Relaxed structures from a DFT study of these cases:
- the reaction Hf(NMe2)4 → C8H23HfN4* + H* (by C-H scission; Hf(NMe2)4 = tetrakis(dimethylamido)hafnium) at a full inhibitor layer of acetylacetone (enol) (bound by Hacac → C5H7O2* + ½ H2; 3.3 per nm²), less one molecule per cell, on bare Mo(110)
- tetrakis(dimethylamido)hafnium adsorbed on a full inhibitor layer of acetylacetone (enol) (bound by Hacac → C5H7O2* + ½ H2; 3.3 per nm²), less one molecule per cell, on bare Mo(110)
- the reaction [C5H7O2]* + Hf(NMe2)4 → NMe2* + [C5H7O2]Hf(NMe2)3* (Hf(NMe2)4 = tetrakis(dimethylamido)hafnium) at a full inhibitor layer of acetylacetone (enol) (bound by Hacac → C5H7O2* + ½ H2; 3.3 per nm²), less one molecule per cell, on bare Mo(110)
- the reaction Hf(NMe2)4 → C8H23HfN4* + H* (by C-H scission; Hf(NMe2)4 = tetrakis(dimethylamido)hafnium) at a full inhibitor layer of acetylacetone (enol) (bound by Hacac → C5H7O2* + ½ H2; 3.3 per nm²) on bare Mo(110)
- the reaction Hf(NMe2)4 → Hf(NMe2)3* + NMe2* (Hf(NMe2)4 = tetrakis(dimethylamido)hafnium) at a full inhibitor layer of acetylacetone (enol) (bound by Hacac → C5H7O2* + ½ H2; 3.3 per nm²), less one molecule per cell, on bare Mo(110)
- the reaction Hf(NMe2)4 → Hf(NMe2)3* + NMe2* (Hf(NMe2)4 = tetrakis(dimethylamido)hafnium) at a full inhibitor layer of acetylacetone (enol) (bound by Hacac → C5H7O2* + ½ H2; 3.3 per nm²) on bare Mo(110)
- tetrakis(dimethylamido)hafnium adsorbed on a full inhibitor layer of acetylacetone (enol) (bound by Hacac → C5H7O2* + ½ H2; 3.3 per nm²) on bare Mo(110)
- the reaction [C5H7O2]* + Hf(NMe2)4 → NMe2* + [C5H7O2]Hf(NMe2)3* (Hf(NMe2)4 = tetrakis(dimethylamido)hafnium) at a full inhibitor layer of acetylacetone (enol) (bound by Hacac → C5H7O2* + ½ H2; 3.3 per nm²) on bare Mo(110)

They can include metastable forms and reference structures, such as a clean host or a free molecule. Learned potentials proposed many of the starting structures, and made any amorphous part.

A slab (C20H28Mo88O8), relaxed in r2SCAN+rVV10 with the first 44 atoms held:
144
Lattice="12.9631 0 0 -6.1003 11.8623 0 0 0 25" pbc="T T F"
Mo 6.482 0 6
Mo 9.15 0.539 6
Mo 11.819 1.078 6
Mo 1.525 1.618 6
Mo 4.194 2.157 6
Mo 6.863 2.696 6
Mo 9.532 3.235 6
Mo -0.762 3.774 6
Mo 1.906 4.314 6
Mo 4.575 4.853 6
Mo 7.244 5.392 6
Mo -3.05 5.931 6
Mo -0.381 6.47 6
Mo 2.288 7.01 6
Mo 4.957 7.549 6
Mo 7.625 8.088 6
Mo -2.669 8.627 6
Mo 0 9.166 6
Mo 2.669 9.706 6
Mo 5.338 10.245 6
Mo -4.957 10.784 6
Mo -2.288 11.323 6
Mo 0 0 8.223
Mo 2.669 0.539 8.223
Mo 5.338 1.078 8.223
Mo 8.007 1.618 8.223
Mo 10.676 2.157 8.223
Mo 0.381 2.696 8.223
Mo 3.05 3.235 8.223
Mo 5.719 3.774 8.223
Mo 8.388 4.314 8.223
Mo -1.906 4.853 8.223
Mo 0.763 5.392 8.223
Mo 3.431 5.931 8.223
Mo 6.1 6.47 8.223
Mo 8.769 7.01 8.223
Mo -1.525 7.549 8.223
Mo 1.144 8.088 8.223
Mo 3.813 8.627 8.223
Mo 6.482 9.166 8.223
Mo -3.813 9.706 8.223
Mo -1.144 10.245 8.223
Mo 1.525 10.784 8.223
Mo 4.194 11.323 8.223
Mo 9.155 0.517 10.422
Mo 11.816 1.071 10.437
Mo 6.863 2.673 10.43
Mo -0.75 3.768 10.442
Mo 1.894 4.338 10.386
Mo 7.631 8.07 10.416
Mo -2.692 8.634 10.39
Mo -2.267 11.322 10.448
Mo 1.555 1.608 10.46
Mo 4.215 2.156 10.504
Mo 9.524 3.267 10.451
Mo 4.583 4.856 10.511
Mo 7.257 5.387 10.453
Mo -3.038 5.942 10.489
Mo -0.388 6.485 10.5
Mo 2.271 7.008 10.462
Mo 4.968 7.544 10.461
Mo -0.007 9.165 10.475
Mo 2.673 9.703 10.487
Mo 5.36 10.252 10.453
Mo -4.959 10.806 10.499
Mo 0.402 11.856 10.46
Mo 3.735 8.594 12.544
Mo 0.007 0.074 12.615
Mo 10.691 2.116 12.573
Mo 0.4 2.79 12.577
Mo 2.9 3.264 12.648
Mo 8.359 4.302 12.61
Mo 3.47 5.889 12.644
Mo 8.824 6.948 12.643
Mo 6.52 9.076 12.646
Mo -3.806 9.745 12.585
Mo -1.129 10.326 12.602
Mo 1.471 10.758 12.63
Mo 2.608 0.564 12.741
Mo 5.266 1.087 12.657
Mo 8.057 1.612 12.651
Mo 5.894 3.763 12.737
Mo 0.751 5.455 12.669
Mo 6.131 6.521 12.685
Mo -1.603 7.719 12.651
Mo 1.148 8.121 12.697
Mo 4.195 11.318 12.668
Mo -1.695 4.841 12.774
O 9.686 5.451 14.083
O 5.788 10.88 14.063
O 2.651 11.856 14.13
O -1.393 3.135 14.194
O 5.154 2.459 14.268
O 4.816 6.463 14.269
O 0.837 6.627 14.324
O 1.41 0.216 14.393
C 3.771 4.374 14.483
C 5.113 5.084 14.52
C 9.311 2.308 14.628
C 3.854 2.907 14.619
C -0.419 5.985 14.619
C -2.916 6.71 14.648
C 7.79 9.693 14.606
C -4.188 10.789 14.596
C 8.355 1.206 14.74
C 10.758 2.084 14.693
C -1.484 7.021 14.708
C 6.335 9.752 14.68
H 8.92 3.246 15.038
H 3.035 4.829 15.159
H 8.15 8.836 15.154
H -1.261 7.807 15.438
H -2.275 11.323 15.457
H 6.608 0.347 15.611
H -0.538 1.064 15.578
H 4.486 9.138 15.551
H 0.494 4.337 15.707
H 8.16 6.945 15.701
H -2.765 9.67 15.735
C -3.138 10.692 15.68
C 11.386 1.311 15.804
C 5.863 4.946 15.827
H 6.817 5.471 15.789
C 5.544 9.213 15.825
C 7.413 1.034 15.881
H 3.338 1.238 15.882
C 3.325 2.32 15.894
C -0.241 5.131 15.859
C 9.233 6.953 15.896
H 10.834 0.388 15.984
H 2.292 2.636 16.05
H 6.061 3.897 16.042
H -1.185 4.666 16.144
H 5.887 8.212 16.086
H 6.97 1.992 16.151
H -3.46 7.889 16.38
H 5.259 5.365 16.643
H 9.454 6.143 16.602
H 11.359 1.912 16.722
H 3.929 2.668 16.742
H 0.097 5.777 16.679
H 5.63 9.862 16.706
H -3.55 10.973 16.659
H 7.942 0.634 16.755

A slab (C20H28Mo88O8), relaxed in r2SCAN+rVV10 with the first 44 atoms held:
144
Lattice="12.9631 0 0 -6.1003 11.8623 0 0 0 25" pbc="T T F"
Mo 6.482 0 6
Mo 9.15 0.539 6
Mo 11.819 1.078 6
Mo 1.525 1.618 6
Mo 4.194 2.157 6
Mo 6.863 2.696 6
Mo 9.532 3.235 6
Mo -0.762 3.774 6
Mo 1.906 4.314 6
Mo 4.575 4.853 6
Mo 7.244 5.392 6
Mo -3.05 5.931 6
Mo -0.381 6.47 6
Mo 2.288 7.01 6
Mo 4.957 7.549 6
Mo 7.625 8.088 6
Mo -2.669 8.627 6
Mo 0 9.166 6
Mo 2.669 9.706 6
Mo 5.338 10.245 6
Mo -4.957 10.784 6
Mo -2.288 11.323 6
Mo 0 0 8.223
Mo 2.669 0.539 8.223
Mo 5.338 1.078 8.223
Mo 8.007 1.618 8.223
Mo 10.676 2.157 8.223
Mo 0.381 2.696 8.223
Mo 3.05 3.235 8.223
Mo 5.719 3.774 8.223
Mo 8.388 4.314 8.223
Mo -1.906 4.853 8.223
Mo 0.763 5.392 8.223
Mo 3.431 5.931 8.223
Mo 6.1 6.47 8.223
Mo 8.769 7.01 8.223
Mo -1.525 7.549 8.223
Mo 1.144 8.088 8.223
Mo 3.813 8.627 8.223
Mo 6.482 9.166 8.223
Mo -3.813 9.706 8.223
Mo -1.144 10.245 8.223
Mo 1.525 10.784 8.223
Mo 4.194 11.323 8.223
Mo 9.155 0.517 10.422
Mo 11.816 1.071 10.437
Mo 6.864 2.672 10.429
Mo -0.75 3.768 10.443
Mo 1.894 4.338 10.386
Mo 7.632 8.071 10.415
Mo -2.691 8.634 10.39
Mo -2.269 11.323 10.449
Mo 1.555 1.608 10.459
Mo 4.216 2.157 10.502
Mo 9.524 3.266 10.451
Mo 4.583 4.856 10.512
Mo 7.256 5.387 10.455
Mo -3.038 5.942 10.488
Mo -0.389 6.485 10.5
Mo 2.271 7.007 10.462
Mo 4.967 7.543 10.461
Mo -0.007 9.165 10.474
Mo 2.673 9.703 10.486
Mo 5.36 10.252 10.453
Mo -4.96 10.806 10.499
Mo 0.402 11.856 10.459
Mo 3.731 8.594 12.544
Mo 0.011 0.073 12.617
Mo 10.692 2.116 12.573
Mo 0.399 2.79 12.579
Mo 2.9 3.263 12.647
Mo 8.36 4.3 12.61
Mo 3.472 5.888 12.648
Mo 8.824 6.948 12.644
Mo -1.603 7.72 12.65
Mo 6.517 9.074 12.645
Mo -3.805 9.744 12.585
Mo -1.129 10.326 12.604
Mo 1.471 10.758 12.629
Mo 2.608 0.57 12.736
Mo 5.267 1.086 12.656
Mo 8.058 1.611 12.652
Mo 5.895 3.759 12.74
Mo 0.753 5.455 12.671
Mo 6.132 6.527 12.681
Mo 1.148 8.12 12.698
Mo 4.195 11.318 12.668
Mo -1.695 4.842 12.773
O 9.685 5.449 14.081
O 5.788 10.877 14.061
O 2.651 11.855 14.131
O -1.391 3.134 14.192
O 5.156 2.451 14.27
O 4.825 6.447 14.27
O 0.834 6.627 14.324
O 1.416 0.202 14.39
C 3.771 4.362 14.486
C 5.115 5.066 14.521
C 9.314 2.306 14.629
C 3.854 2.895 14.618
C -0.422 5.985 14.618
C 7.784 9.685 14.617
C -4.188 10.773 14.597
C 8.357 1.205 14.741
C 10.761 2.083 14.693
C -2.919 6.706 14.65
C -1.487 7.019 14.708
C 6.331 9.749 14.681
H 8.923 3.245 15.039
H 3.036 4.817 15.163
H 8.14 8.825 15.163
H -1.265 7.805 15.438
H -2.268 11.301 15.445
H 4.474 9.126 15.531
H 6.608 0.349 15.614
H -0.534 1.062 15.574
H 0.493 4.337 15.707
H 8.157 6.931 15.706
H -2.766 9.652 15.736
C -3.133 10.675 15.676
C 11.39 1.309 15.802
C 5.863 4.927 15.83
H 6.829 5.429 15.786
C 5.53 9.204 15.816
C 7.416 1.034 15.883
H 3.347 1.221 15.877
C 3.322 2.304 15.89
C -0.242 5.131 15.859
C 9.231 6.944 15.9
H 10.839 0.386 15.982
H 2.285 2.609 16.039
H 6.037 3.877 16.059
H -1.186 4.666 16.143
H 5.873 8.203 16.077
H 6.975 1.992 16.155
H -3.466 7.88 16.386
H 5.27 5.37 16.641
H 9.456 6.133 16.604
H 11.365 1.909 16.721
H 3.918 2.658 16.741
H 0.096 5.776 16.679
H 5.604 9.851 16.7
H -3.538 10.964 16.656
H 7.945 0.632 16.756

A slab (C28H52HfMo88N4O8), relaxed in r2SCAN+rVV10 with the first 44 atoms held:
181
Lattice="12.9631 0 0 -6.1003 11.8623 0 0 0 30" pbc="T T F"
Mo 6.482 0 6
Mo 9.15 0.539 6
Mo 11.819 1.078 6
Mo 1.525 1.618 6
Mo 4.194 2.157 6
Mo 6.863 2.696 6
Mo 9.532 3.235 6
Mo -0.762 3.774 6
Mo 1.906 4.314 6
Mo 4.575 4.853 6
Mo 7.244 5.392 6
Mo -3.05 5.931 6
Mo -0.381 6.47 6
Mo 2.288 7.01 6
Mo 4.957 7.549 6
Mo 7.625 8.088 6
Mo -2.669 8.627 6
Mo 0 9.166 6
Mo 2.669 9.706 6
Mo 5.338 10.245 6
Mo -4.957 10.784 6
Mo -2.288 11.323 6
Mo 0 0 8.223
Mo 2.669 0.539 8.223
Mo 5.338 1.078 8.223
Mo 8.007 1.618 8.223
Mo 10.676 2.157 8.223
Mo 0.381 2.696 8.223
Mo 3.05 3.235 8.223
Mo 5.719 3.774 8.223
Mo 8.388 4.314 8.223
Mo -1.906 4.853 8.223
Mo 0.763 5.392 8.223
Mo 3.431 5.931 8.223
Mo 6.1 6.47 8.223
Mo 8.769 7.01 8.223
Mo -1.525 7.549 8.223
Mo 1.144 8.088 8.223
Mo 3.813 8.627 8.223
Mo 6.482 9.166 8.223
Mo -3.813 9.706 8.223
Mo -1.144 10.245 8.223
Mo 1.525 10.784 8.223
Mo 4.194 11.323 8.223
Mo 6.499 0.014 10.448
Mo 9.147 0.517 10.414
Mo 11.829 1.071 10.425
Mo 6.857 2.666 10.425
Mo 9.523 3.27 10.438
Mo 1.883 4.357 10.421
Mo 7.627 8.069 10.413
Mo -2.687 8.614 10.392
Mo -2.261 11.318 10.439
Mo 1.559 1.613 10.467
Mo 4.207 2.162 10.504
Mo -0.735 3.786 10.472
Mo 4.577 4.854 10.521
Mo 7.251 5.383 10.453
Mo -3.04 5.942 10.483
Mo -0.387 6.461 10.505
Mo 2.265 6.991 10.459
Mo 4.972 7.538 10.462
Mo -0.007 9.166 10.461
Mo 2.672 9.714 10.468
Mo 5.363 10.259 10.45
Mo -4.955 10.801 10.497
Mo 10.69 2.095 12.535
Mo 3.771 8.624 12.457
Mo -1.15 10.317 12.536
Mo 0.006 0.052 12.613
Mo 5.255 1.096 12.638
Mo 8.063 1.605 12.643
Mo 0.419 2.806 12.579
Mo 8.346 4.297 12.586
Mo 8.822 6.937 12.635
Mo 1.054 8.143 12.632
Mo -3.808 9.746 12.565
Mo 2.61 0.558 12.746
Mo 2.909 3.263 12.668
Mo 5.888 3.767 12.745
Mo 3.446 5.879 12.669
Mo 6.126 6.53 12.696
Mo -1.53 7.648 12.673
Mo 6.549 9.059 12.69
Mo 1.554 10.763 12.675
Mo 4.232 11.346 12.661
Mo -1.683 4.856 12.802
Mo 0.77 5.559 12.87
O -1.316 3.061 14.098
O 9.585 5.391 14.057
O 5.826 10.791 14.077
O 8.813 0.021 14.193
O 5.161 2.435 14.276
O 4.829 6.429 14.294
O 1.416 0.227 14.4
N 1.452 9.318 14.376
C 3.789 4.35 14.522
C 5.129 5.049 14.536
H 3.51 8.625 14.474
C 7.903 9.682 14.537
C 10.811 2.042 14.646
C 9.378 2.33 14.604
C 3.86 2.88 14.624
C -3.101 6.673 14.641
C -4.123 10.825 14.581
C 8.405 1.254 14.738
C 6.444 9.697 14.724
C -0.725 5.776 14.835
C -1.654 6.941 14.752
H -0.539 9.768 14.898
H 9.018 3.282 15.004
O 0.638 6.248 15.039
H 8.308 8.838 15.071
C 2.691 9.069 15.074
H 3.053 4.795 15.206
C 0.435 9.592 15.366
H -1.469 7.717 15.503
H 3.1 9.972 15.538
H -2.245 11.366 15.545
H 6.554 0.63 15.629
H -0.494 1.025 15.557
H 3.005 1.228 15.737
H 6.975 5.119 15.691
H 7.961 6.911 15.683
C -3.116 10.728 15.71
C 11.427 1.275 15.768
C 5.918 4.89 15.823
H -2.755 9.7 15.776
H 10.874 0.351 15.939
C 7.461 1.176 15.889
C 3.294 2.261 15.866
H -0.293 3.953 15.942
H -2.017 4.38 15.899
C -1.004 4.777 15.946
C 9.032 6.866 15.891
H 2.563 8.301 15.86
H 0.29 8.725 16.044
H 4.87 8.89 15.986
C 5.883 9.276 16.045
H 0.692 10.449 15.998
H 7.167 2.183 16.182
H 2.399 2.815 16.154
H 5.838 3.865 16.183
H -3.632 7.769 16.423
H 6.506 8.478 16.451
H 5.507 5.563 16.586
H 9.213 6.018 16.565
H 11.385 1.871 16.691
H 4.03 2.318 16.681
H -3.576 10.997 16.671
H 7.945 0.694 16.752
H 5.904 10.114 16.755
H -0.987 5.28 16.924
Hf 0.877 6.594 17.181
H 2.219 9.828 17.32
H 3.569 4.02 17.789
N 1.633 4.862 17.919
H 3.535 5.782 17.89
H 1.461 2.767 18.14
H -0.385 9.137 18.083
H -0.065 3.649 18.221
C 3.054 4.868 18.248
N -0.825 7.068 18.223
N 1.994 7.948 18.259
H -2.096 8.753 18.302
C 2.423 9.33 18.259
C 0.991 3.696 18.489
H 3.502 9.422 18.462
C -1.074 8.457 18.583
H -1.612 5.171 18.748
H -2.807 6.475 18.682
C -1.767 6.233 18.944
H 1.903 9.897 19.046
H 3.214 4.811 19.335
H 1.061 3.702 19.588
C 2.087 7.475 19.645
H -0.977 8.619 19.667
H 1.69 6.466 19.763
H -1.664 6.38 20.029
H 3.129 7.471 19.994
H 1.516 8.134 20.312

A slab (C28H52HfMo88N4O8), relaxed in r2SCAN+rVV10 with the first 44 atoms held:
181
Lattice="12.9631 0 0 -6.1003 11.8623 0 0 0 30" pbc="T T F"
Mo 6.482 0 6
Mo 9.15 0.539 6
Mo 11.819 1.078 6
Mo 1.525 1.618 6
Mo 4.194 2.157 6
Mo 6.863 2.696 6
Mo 9.532 3.235 6
Mo -0.762 3.774 6
Mo 1.906 4.314 6
Mo 4.575 4.853 6
Mo 7.244 5.392 6
Mo -3.05 5.931 6
Mo -0.381 6.47 6
Mo 2.288 7.01 6
Mo 4.957 7.549 6
Mo 7.625 8.088 6
Mo -2.669 8.627 6
Mo 0 9.166 6
Mo 2.669 9.706 6
Mo 5.338 10.245 6
Mo -4.957 10.784 6
Mo -2.288 11.323 6
Mo 0 0 8.223
Mo 2.669 0.539 8.223
Mo 5.338 1.078 8.223
Mo 8.007 1.618 8.223
Mo 10.676 2.157 8.223
Mo 0.381 2.696 8.223
Mo 3.05 3.235 8.223
Mo 5.719 3.774 8.223
Mo 8.388 4.314 8.223
Mo -1.906 4.853 8.223
Mo 0.763 5.392 8.223
Mo 3.431 5.931 8.223
Mo 6.1 6.47 8.223
Mo 8.769 7.01 8.223
Mo -1.525 7.549 8.223
Mo 1.144 8.088 8.223
Mo 3.813 8.627 8.223
Mo 6.482 9.166 8.223
Mo -3.813 9.706 8.223
Mo -1.144 10.245 8.223
Mo 1.525 10.784 8.223
Mo 4.194 11.323 8.223
Mo 9.138 0.522 10.443
Mo 11.822 1.065 10.443
Mo 6.834 2.665 10.395
Mo 9.532 3.271 10.436
Mo 1.887 4.353 10.416
Mo 7.247 5.386 10.441
Mo 2.29 7.016 10.417
Mo 7.637 8.06 10.413
Mo -2.675 8.6 10.422
Mo 6.492 0 10.457
Mo 1.546 1.615 10.465
Mo 4.198 2.156 10.505
Mo -0.765 3.766 10.472
Mo 4.566 4.854 10.509
Mo -3.039 5.925 10.484
Mo -0.39 6.471 10.46
Mo 4.974 7.543 10.474
Mo 0.014 9.189 10.47
Mo 2.679 9.718 10.502
Mo 5.366 10.253 10.45
Mo -4.95 10.792 10.503
Mo -2.265 11.313 10.453
Mo 8.277 4.277 12.546
Mo 0.807 5.472 12.533
Mo 3.794 8.594 12.5
Mo -1.118 10.305 12.547
Mo 0.037 0.068 12.615
Mo 5.257 1.086 12.642
Mo 8.031 1.625 12.564
Mo 10.667 2.091 12.578
Mo 0.374 2.808 12.616
Mo -1.462 7.559 12.588
Mo 1.088 8.111 12.632
Mo -3.798 9.709 12.594
Mo 2.611 0.555 12.738
Mo 2.885 3.241 12.673
Mo 5.844 3.77 12.725
Mo 3.424 5.902 12.689
Mo 6.112 6.521 12.695
Mo 8.813 6.957 12.664
Mo 6.54 9.081 12.692
Mo 4.193 11.333 12.693
Mo 1.644 10.743 12.814
Mo -1.834 4.876 12.853
O 5.85 10.826 14.039
O 9.344 5.263 14.085
O -1.412 3.096 14.205
O 5.155 2.436 14.278
O 4.835 6.437 14.316
O 1.444 0.216 14.407
N 1.304 9.255 14.447
O 2.891 11.582 14.427
C 3.793 4.359 14.495
C 5.137 5.053 14.525
C 9.317 2.144 14.598
C 3.852 2.885 14.623
H -1.277 7.547 14.648
C 7.884 9.677 14.561
C -4.121 10.802 14.602
C 8.432 0.982 14.678
C 10.768 1.995 14.685
C -3.28 6.551 14.665
H 3.358 8.708 14.702
C 6.426 9.731 14.719
C -1.787 6.558 14.788
H -0.709 9.807 14.848
H 8.863 3.058 14.983
H 8.26 8.833 15.118
H 3.047 4.817 15.159
C 2.441 8.905 15.284
C 0.2 9.48 15.372
H 6.56 0.346 15.55
H -0.491 1.059 15.597
H 7.052 4.932 15.563
H -2.253 11.334 15.576
C -1.125 5.786 15.744
H 7.835 6.96 15.724
C -3.137 10.717 15.749
C 7.418 0.974 15.789
C 11.406 1.214 15.783
C 5.986 4.844 15.772
H 10.919 0.244 15.876
H 3.188 1.245 15.871
C 3.316 2.319 15.905
C 8.897 6.816 15.93
H 2.226 7.993 15.854
H -0.05 8.558 15.916
H -2.797 9.686 15.861
H 7.043 1.983 15.958
C 5.817 9.385 16.038
H 4.735 9.477 16.002
H 2.687 9.723 15.974
H 2.34 2.762 16.115
H 10.229 4.37 16.09
O 0.121 6.028 16.113
H 0.459 10.25 16.11
H 5.812 3.85 16.182
H 6.069 8.357 16.303
H -3.681 7.717 16.413
H -1.11 3.825 16.502
C -1.783 4.683 16.506
H 5.727 5.59 16.532
H 7.884 0.609 16.716
H 11.282 1.74 16.739
H 3.998 2.565 16.731
H 8.987 5.997 16.653
H -3.61 11.032 16.69
H 6.191 10.049 16.829
H 4.026 7.277 16.877
H 3.485 5.633 17.187
H -1.931 5.009 17.545
C 3.655 6.61 17.665
Hf 0.905 5.843 18.01
H -0.688 8.187 17.977
H 0.957 2.071 18.08
H -0.431 3.134 18.35
N 2.443 7.098 18.293
H 2.949 9.147 18.257
H 4.462 6.463 18.399
H -2.255 7.594 18.547
C 0.563 2.874 18.719
N 1.442 4.029 18.739
C -1.202 7.732 18.833
H 3.206 2.867 18.852
C 2.62 8.367 18.958
N -0.579 6.473 19.205
C 2.703 3.692 19.374
H 3.377 4.548 19.39
H 1.683 8.691 19.414
H 0.438 2.462 19.731
H -1.17 8.46 19.656
H 3.378 8.299 19.751
H -2.297 5.643 20.113
C -1.237 5.846 20.329
H 2.541 3.372 20.413
H -0.75 4.901 20.574
H -1.204 6.487 21.221

A slab (C20H28Mo88O8), relaxed in r2SCAN+rVV10 with the first 44 atoms held:
144
Lattice="12.9631 0 0 -6.1003 11.8623 0 0 0 25" pbc="T T F"
Mo 6.482 0 6
Mo 9.15 0.539 6
Mo 11.819 1.078 6
Mo 1.525 1.618 6
Mo 4.194 2.157 6
Mo 6.863 2.696 6
Mo 9.532 3.235 6
Mo -0.762 3.774 6
Mo 1.906 4.314 6
Mo 4.575 4.853 6
Mo 7.244 5.392 6
Mo -3.05 5.931 6
Mo -0.381 6.47 6
Mo 2.288 7.01 6
Mo 4.957 7.549 6
Mo 7.625 8.088 6
Mo -2.669 8.627 6
Mo 0 9.166 6
Mo 2.669 9.706 6
Mo 5.338 10.245 6
Mo -4.957 10.784 6
Mo -2.288 11.323 6
Mo 0 0 8.223
Mo 2.669 0.539 8.223
Mo 5.338 1.078 8.223
Mo 8.007 1.618 8.223
Mo 10.676 2.157 8.223
Mo 0.381 2.696 8.223
Mo 3.05 3.235 8.223
Mo 5.719 3.774 8.223
Mo 8.388 4.314 8.223
Mo -1.906 4.853 8.223
Mo 0.763 5.392 8.223
Mo 3.431 5.931 8.223
Mo 6.1 6.47 8.223
Mo 8.769 7.01 8.223
Mo -1.525 7.549 8.223
Mo 1.144 8.088 8.223
Mo 3.813 8.627 8.223
Mo 6.482 9.166 8.223
Mo -3.813 9.706 8.223
Mo -1.144 10.245 8.223
Mo 1.525 10.784 8.223
Mo 4.194 11.323 8.223
Mo 9.14 0.524 10.431
Mo 11.822 1.069 10.434
Mo 6.839 2.671 10.393
Mo 9.534 3.272 10.43
Mo 1.891 4.34 10.401
Mo 2.275 7.007 10.436
Mo 7.63 8.06 10.417
Mo -2.679 8.612 10.427
Mo 5.361 10.254 10.45
Mo 1.542 1.609 10.456
Mo 4.208 2.155 10.486
Mo -0.744 3.783 10.484
Mo 4.567 4.853 10.5
Mo 7.249 5.389 10.452
Mo -3.042 5.934 10.494
Mo -0.393 6.462 10.482
Mo 4.967 7.543 10.473
Mo 0.008 9.184 10.453
Mo 2.697 9.724 10.482
Mo -4.955 10.789 10.505
Mo -2.279 11.308 10.468
Mo 0.39 11.855 10.458
Mo 1.169 8.145 12.548
Mo 3.777 8.59 12.54
Mo 0.063 0.043 12.631
Mo 5.26 1.072 12.648
Mo 8.032 1.635 12.566
Mo 10.663 2.069 12.565
Mo 0.374 2.787 12.596
Mo 2.893 3.214 12.637
Mo 8.28 4.264 12.564
Mo -1.439 7.6 12.582
Mo -3.808 9.67 12.631
Mo -1.088 10.3 12.596
Mo 2.64 0.59 12.689
Mo 5.839 3.757 12.723
Mo 0.815 5.504 12.713
Mo 3.385 5.889 12.68
Mo 6.111 6.502 12.692
Mo 8.809 6.977 12.707
Mo 6.518 9.067 12.664
Mo 1.584 10.776 12.701
Mo 4.214 11.336 12.669
Mo -1.887 4.876 12.806
O 5.822 10.796 14.026
O 9.372 5.27 14.091
O -1.441 3.073 14.179
O 1.493 0.04 14.341
O 5.176 2.424 14.273
O 4.784 6.415 14.269
O 2.813 11.5 14.342
C 3.762 4.313 14.479
C 5.096 5.04 14.522
H -1.162 7.535 14.542
C 9.302 2.069 14.625
C 3.867 2.845 14.609
C -1.682 6.5 14.554
C 8.411 0.911 14.678
C 10.762 1.951 14.671
C -3.167 6.525 14.698
C 6.32 9.692 14.723
C -4.172 10.601 14.654
O 0.441 5.491 14.787
C 7.753 9.591 14.765
H 8.85 2.974 15.039
H 3.011 4.751 15.15
C -0.785 5.579 15.185
H 8.07 8.717 15.314
H 4.379 9.099 15.395
H -2.225 11.125 15.425
H -0.466 1.023 15.54
H 6.629 0.095 15.555
C -3.105 10.549 15.721
C 7.4 0.835 15.787
H 3.358 1.143 15.824
C 11.443 1.201 15.766
C 5.85 4.903 15.825
H 6.798 5.435 15.781
C 5.409 9.142 15.769
H 10.946 0.244 15.922
H 6.911 1.796 15.934
C 3.324 2.225 15.863
H -2.777 9.518 15.857
H 2.285 2.525 16.007
H 6.06 3.855 16.036
C 9.163 6.736 16.047
H 8.088 6.904 15.979
H 5.706 8.13 16.04
H -2.166 4.396 16.335
C -1.151 4.785 16.399
H -0.452 3.961 16.522
H -3.349 7.603 16.533
H 5.249 5.315 16.647
H 7.897 0.54 16.72
H 11.373 1.774 16.699
H 3.911 2.563 16.728
H 9.319 5.874 16.705
H 5.415 9.771 16.668
H -3.48 10.929 16.681
H -1.093 5.437 17.277
